Relaxed crystal structures

TlAgZn2As2S6 (I-42m), relaxed in r2SCAN:
{"group": "I-42m", "cell": {"a": 10.268, "c": 10.583}, "sites": [["Tl", "4e", 0, 0, 0.3491], ["Ag", "4d", 0, 0.5, 0.25], ["Zn", "8f", 0.2666, 0, 0], ["As", "8i", 0.2645, 0.2645, 0.256], ["S", "16j", 0.1148, 0.3416, 0.3912], ["S", "8i", 0.1275, 0.1275, 0.1362]]}

Rb2CdZn4As4 (Cmcm), relaxed in r2SCAN:
{"group": "Cmcm", "cell": {"a": 11.658, "b": 7.385, "c": 11.784}, "sites": [["Rb", "8e", 0.2841, 0, 0], ["Cd", "4c", 0, 0.4933, 0.25], ["Zn", "8g", 0.1445, 0.1222, 0.25], ["Zn", "8f", 0, 0.8503, 0.1101], ["As", "8f", 0, 0.2097, 0.0968], ["As", "8g", 0.1611, 0.7654, 0.25]]}

TlCuZn2As2S6 (I-42m), relaxed in r2SCAN:
{"group": "I-42m", "cell": {"a": 9.906, "c": 10.736}, "sites": [["Tl", "4e", 0, 0, 0.3503], ["Cu", "4d", 0, 0.5, 0.25], ["Zn", "8f", 0.2756, 0, 0], ["As", "8i", 0.2673, 0.2673, 0.2514], ["S", "16j", 0.1041, 0.347, 0.3782], ["S", "8i", 0.1291, 0.1291, 0.131]]}

TlCuZn2As2S6 (I222), relaxed in r2SCAN:
{"group": "I222", "cell": {"a": 9.919, "b": 9.92, "c": 10.728}, "sites": [["Tl", "4i", 0, 0, 0.3468], ["Cu", "4g", 0, 0.27, 0], ["Zn", "4e", 0.2645, 0, 0], ["Zn", "4j", 0, 0.5, 0.2437], ["As", "8k", 0.2687, 0.2625, 0.2464], ["S", "8k", 0.1257, 0.1312, 0.1291], ["S", "8k", 0.1078, 0.3471, 0.3784], ["S", "8k", 0.346, 0.1083, 0.3831]]}

TlAgZn2As2Se6 (I222), relaxed in r2SCAN:
{"group": "I222", "cell": {"a": 10.713, "b": 10.034, "c": 11.636}, "sites": [["Tl", "4i", 0, 0, 0.3461], ["Ag", "4g", 0, 0.2886, 0], ["Zn", "4e", 0.2709, 0, 0], ["Zn", "4j", 0, 0.5, 0.2564], ["As", "8k", 0.2646, 0.2585, 0.2505], ["Se", "8k", 0.1292, 0.1212, 0.1324], ["Se", "8k", 0.1037, 0.3363, 0.3851], ["Se", "8k", 0.3375, 0.084, 0.3723]]}

KAgZn2As2Se6 (I222), relaxed in r2SCAN:
{"group": "I222", "cell": {"a": 10.693, "b": 9.893, "c": 11.879}, "sites": [["K", "4i", 0, 0, 0.3443], ["Ag", "4g", 0, 0.2894, 0], ["Zn", "4e", 0.2783, 0, 0], ["Zn", "4j", 0, 0.5, 0.2536], ["As", "8k", 0.2646, 0.2582, 0.2521], ["Se", "8k", 0.1364, 0.1233, 0.1278], ["Se", "8k", 0.0987, 0.333, 0.3816], ["Se", "8k", 0.3357, 0.0804, 0.3723]]}

TlAgZn2As2S6 (I222), relaxed in r2SCAN:
{"group": "I222", "cell": {"a": 10.333, "b": 9.597, "c": 11.135}, "sites": [["Tl", "4i", 0, 0, 0.3466], ["Ag", "4g", 0, 0.2825, 0], ["Zn", "4e", 0.2709, 0, 0], ["Zn", "4j", 0, 0.5, 0.2555], ["As", "8k", 0.2647, 0.2585, 0.2495], ["S", "8k", 0.1345, 0.1219, 0.1334], ["S", "8k", 0.1078, 0.3388, 0.3816], ["S", "8k", 0.3399, 0.0899, 0.3696]]}

TlAgZn2As2Se4S2 (I222), relaxed in r2SCAN:
{"group": "I222", "cell": {"a": 10.598, "b": 9.772, "c": 11.589}, "sites": [["Tl", "4i", 0, 0, 0.3473], ["Ag", "4g", 0, 0.2898, 0], ["Zn", "4e", 0.278, 0, 0], ["Zn", "4j", 0, 0.5, 0.2604], ["As", "8k", 0.2617, 0.2668, 0.2548], ["Se", "8k", 0.1312, 0.1228, 0.1328], ["S", "8k", 0.1064, 0.3421, 0.3817], ["Se", "8k", 0.3359, 0.0835, 0.3721]]}

TlAgZn2As2Se4S2 (I222), relaxed in r2SCAN:
{"group": "I222", "cell": {"a": 10.427, "b": 9.937, "c": 11.596}, "sites": [["Tl", "4i", 0, 0, 0.3473], ["Ag", "4g", 0, 0.3019, 0], ["Zn", "4e", 0.2706, 0, 0], ["Zn", "4j", 0, 0.5, 0.2529], ["As", "8k", 0.2718, 0.2548, 0.2538], ["Se", "8k", 0.1287, 0.1248, 0.1324], ["Se", "8k", 0.1033, 0.3347, 0.3847], ["S", "8k", 0.3406, 0.0862, 0.3669]]}

Tl2Ag2HgZn3As4Se12 (C2), relaxed in r2SCANh:
{"group": "I2", "cell": {"a": 11.833, "b": 10.533, "c": 10.205, "beta": 90.32}, "sites": [["Tl", "4c", 0.3462, 0, 0.0066], ["Ag", "4c", -0.0039, 0.0023, 0.2941], ["Hg", "2a", 0, 0.2792, 0], ["Zn", "2a", 0, 0.7331, 0], ["Zn", "4c", 0.2512, 0.0046, 0.4998], ["As", "4c", 0.2562, 0.2678, 0.2607], ["As", "4c", 0.2479, 0.7422, 0.7475], ["Se", "4c", 0.1394, 0.1259, 0.1349], ["Se", "4c", 0.1302, 0.8771, 0.8814], ["Se", "4c", 0.3847, 0.1045, 0.3424], ["Se", "4c", 0.3732, 0.9102, 0.6734], ["Se", "4c", 0.3726, 0.3368, 0.0848], ["Se", "4c", 0.3727, 0.6716, 0.9167]]}

Tl2Ag2HgZn3As4Se12 (C2), relaxed in r2SCAN:
{"group": "I2", "cell": {"a": 11.852, "b": 10.531, "c": 10.213, "beta": 90.4}, "sites": [["Tl", "4c", 0.346, 0, 0.0082], ["Ag", "4c", -0.0039, 0.0031, 0.2956], ["Hg", "2a", 0, 0.281, 0], ["Zn", "2a", 0, 0.7341, 0], ["Zn", "4c", 0.2516, 0.0054, 0.5005], ["As", "4c", 0.2563, 0.2691, 0.2609], ["As", "4c", 0.2479, 0.7431, 0.7476], ["Se", "4c", 0.1388, 0.1262, 0.1357], ["Se", "4c", 0.1294, 0.8786, 0.8813], ["Se", "4c", 0.385, 0.1048, 0.3431], ["Se", "4c", 0.3735, 0.9121, 0.6744], ["Se", "4c", 0.3725, 0.3377, 0.0837], ["Se", "4c", 0.3729, 0.6723, 0.9179]]}

Tl2Ag2HgZn3As4Se12 (P1), relaxed in r2SCAN:
{"group": "P1", "cell": {"a": 10.507, "b": 10.234, "c": 9.392, "alpha": 57.47, "beta": 56.04, "gamma": 89.96}, "sites": [["Tl", "1a", 0.654, 0.6622, 0.692], ["Tl", "1a", 0.3473, 0.3324, 0.3049], ["Ag", "1a", 0.0103, 0.2838, 0.9989], ["Ag", "1a", 0.2967, -0.0036, 0.0073], ["Hg", "1a", 1.0159, 0.7162, -0.0067], ["Zn", "1a", 0.7334, 0.0007, -0.0062], ["Zn", "1a", 0.7453, 0.2425, 0.5099], ["Zn", "1a", 0.2631, 0.7448, 0.4885], ["As", "1a", 0.0134, 0.0054, 0.5046], ["As", "1a", 0.5263, 0.9906, 0.4858], ["As", "1a", 0.496, 0.4891, 0.5009], ["As", "1a", 0.9962, 0.5004, 0.5044], ["Se", "1a", 0.9938, 0.9839, 0.2783], ["Se", "1a", 0.2786, 0.0123, 0.7201], ["Se", "1a", 0.7468, 0.7524, 0.2574], ["Se", "1a", 0.0077, 0.2428, 0.7395], ["Se", "1a", 0.7191, 0.956, 0.7674], ["Se", "1a", 0.4879, 0.036, 0.2302], ["Se", "1a", 0.543, 0.3013, 0.7473], ["Se", "1a", 0.2901, 0.6903, 0.2511], ["Se", "1a", 0.971, 0.7114, 0.7426], ["Se", "1a", 0.713, 0.2824, 0.2514], ["Se", "1a", 0.3004, 0.5384, 0.7455], ["Se", "1a", 0.041, 0.4513, 0.2569]]}

Tl2Ag2HgZn3As4Se12 (P1), relaxed in r2SCAN:
{"group": "P1", "cell": {"a": 9.244, "b": 9.227, "c": 8.068, "alpha": 90.09, "beta": 89.46, "gamma": 90.02}, "sites": [["Tl", "1a", 0.074, 0.99, 0], ["Tl", "1a", 0.8406, 0.4839, 0.5112], ["Ag", "1a", 0.4042, 0.1782, 0.5006], ["Ag", "1a", 0.512, 0.6718, 0.0072], ["Hg", "1a", 0.2347, 0.5216, 0.2113], ["Zn", "1a", 0.2169, 0.4714, 0.7585], ["Zn", "1a", 0.6951, 0.9864, 0.7405], ["Zn", "1a", 0.6967, 0.9846, 0.2712], ["As", "1a", 0.0135, 0.1171, 0.5169], ["As", "1a", 0.8969, 0.6237, 0.0083], ["As", "1a", 0.4681, 0.2187, -0.0019], ["As", "1a", 0.4603, 0.7201, 0.5051], ["Se", "1a", 0.2196, 0.3053, -0.0043], ["Se", "1a", 0.7064, 0.8165, 0.508], ["Se", "1a", 0.1645, 0.3341, 0.5008], ["Se", "1a", 0.7436, 0.841, 0.0031], ["Se", "1a", 0.0307, 0.7034, 0.2481], ["Se", "1a", 0.0491, 0.6759, 0.7747], ["Se", "1a", 0.863, 0.1861, 0.7482], ["Se", "1a", 0.8737, 0.1765, 0.2755], ["Se", "1a", 0.5073, 0.541, 0.2931], ["Se", "1a", 0.4742, 0.5461, 0.7268], ["Se", "1a", 0.4395, 1.0445, 0.779], ["Se", "1a", 0.442, 1.0454, 0.2213]]}
